Relaxed structures: P63/mmc Co(10-10) on P4/nmm LaOF(101)

3 cells of Co(10-10) on 1 of LaOF(101), with [0001] along [010]; the film is strained by +1.4% and −4.3% in the plane and +1.6% along its normal. The learned potential PET-MAD placed the film on the substrate, for up to three pairs of terminations. DFT then relaxed up to 6 Å on each side of the interface, with the rest of the substrate held and the rest of the film rigid, and the same atoms of each slab alone.

The interface (36 Co, 12 F, 12 La and 12 O atoms), relaxed in r2SCAN+rVV10:
72
Lattice="4.0587 0 0 0 7.0767 0 0 0 44.8" pbc="T T F"
O 2.03 1.323 6.602
F 0.004 4.91 6.617
La 0.003 0.354 7.284
La 2.028 3.521 7.491
O 0.001 2.499 8.242
F 2.031 6.055 8.273
F 0.003 0.146 9.845
O 2.029 3.666 9.86
La 0 2.652 10.595
La 2.026 5.861 10.814
F 2.029 1.304 11.542
O 0 4.842 11.542
F 0 2.468 13.204
O 2.029 6.006 13.204
La 0 4.979 13.924
La 2.029 1.121 14.147
O 0 0.093 14.867
F 2.029 3.632 14.867
O 2.029 1.257 16.529
F 0 4.796 16.529
La 0 0.23 17.248
La 2.029 3.449 17.472
O 0 2.421 18.191
F 2.029 5.96 18.191
F 0 0.047 19.854
O 2.029 3.585 19.854
La 0 2.535 20.575
La 2.03 5.789 20.784
F 2.03 1.198 21.458
O 0.001 4.75 21.53
F 0.001 2.036 23.082
O 2.03 6.055 23.172
F 2.03 3.464 23.845
La 0.001 4.84 23.837
La 2.031 1.054 24.127
O 0.002 7.073 25.117
Co 0.004 1.241 26.703
Co 0.006 5.964 26.733
Co 0.006 3.576 26.91
Co 2.035 2.378 27.449
Co 2.035 4.765 27.454
Co 2.034 0.035 27.587
Co 0.005 0.055 28.854
Co 0.006 2.386 28.931
Co 0.006 4.795 28.939
Co 2.035 1.238 29.704
Co 2.035 3.586 29.677
Co 2.035 5.932 29.703
Co 0.006 1.223 31.086
Co 0.006 3.588 31.073
Co 0.006 5.951 31.085
Co 2.035 0.046 31.863
Co 2.035 2.409 31.863
Co 2.035 4.761 31.862
Co 0.006 0.048 33.273
Co 0.006 2.407 33.273
Co 0.006 4.766 33.273
Co 2.036 1.228 33.996
Co 2.036 3.586 33.996
Co 2.036 5.945 33.996
Co 0.006 1.228 35.444
Co 0.006 3.586 35.444
Co 0.006 5.945 35.444
Co 2.036 0.048 36.167
Co 2.036 2.407 36.167
Co 2.036 4.766 36.167
Co 0.006 0.048 37.614
Co 0.006 2.407 37.614
Co 0.006 4.766 37.614
Co 2.036 1.228 38.338
Co 2.036 3.586 38.338
Co 2.036 5.945 38.338

The slab of P4/nmm LaOF(101) alone (12 F, 12 La and 12 O atoms), relaxed in r2SCAN+rVV10:
36
Lattice="4.0587 0 0 0 7.0767 0 0 0 32" pbc="T T F"
O 2.03 1.323 6.902
F 0.004 4.91 6.917
La 0.003 0.354 7.584
La 2.028 3.521 7.791
O 0.001 2.499 8.541
F 2.031 6.055 8.573
F 0.003 0.146 10.145
O 2.029 3.666 10.16
La 0 2.652 10.895
La 2.026 5.861 11.114
F 2.029 1.304 11.842
O 0 4.842 11.842
F 0 2.468 13.504
O 2.029 6.006 13.504
La 0 4.979 14.224
La 2.029 1.121 14.447
O 0 0.093 15.166
F 2.029 3.632 15.166
O 2.029 1.257 16.829
F 0 4.796 16.829
La 0 0.23 17.548
La 2.029 3.449 17.772
O 0 2.421 18.491
F 2.029 5.96 18.491
F 0 0.047 20.154
O 2.029 3.585 20.154
La 4.058 2.559 20.883
La 2.028 5.778 21.094
O 4.058 4.757 21.834
F 2.029 1.204 21.853
F 0 2.37 23.427
O 2.029 5.921 23.46
La 4.057 4.901 24.2
La 2.028 0.999 24.396
O 4.058 0.035 25.076
F 2.029 3.497 25.069

The strained slab of P63/mmc Co(10-10) alone (36 Co atoms), relaxed in r2SCAN+rVV10:
36
Lattice="4.0587 0 0 0 7.0767 0 0 0 25.6" pbc="T T F"
Co 0.009 1.21 7.056
Co 0.009 3.568 7.056
Co 0.009 5.927 7.056
Co 2.038 0.03 7.74
Co 2.038 2.389 7.74
Co 2.038 4.748 7.74
Co 0.009 0.03 9.138
Co 0.009 2.389 9.138
Co 0.009 4.748 9.138
Co 2.038 1.21 9.935
Co 2.038 3.568 9.935
Co 2.038 5.927 9.935
Co 0.009 1.209 11.328
Co 0.009 3.568 11.328
Co 0.009 5.927 11.328
Co 2.038 0.03 12.11
Co 2.038 2.389 12.11
Co 2.038 4.748 12.11
Co 0.009 0.03 13.524
Co 0.009 2.389 13.524
Co 0.009 4.748 13.524
Co 2.038 1.209 14.247
Co 2.038 3.568 14.247
Co 2.038 5.927 14.247
Co 0.009 1.209 15.694
Co 0.009 3.568 15.694
Co 0.009 5.927 15.694
Co 2.038 0.03 16.418
Co 2.038 2.389 16.418
Co 2.038 4.748 16.418
Co 0.009 0.03 17.865
Co 0.009 2.389 17.865
Co 0.009 4.748 17.865
Co 2.038 1.209 18.588
Co 2.038 3.568 18.588
Co 2.038 5.927 18.588
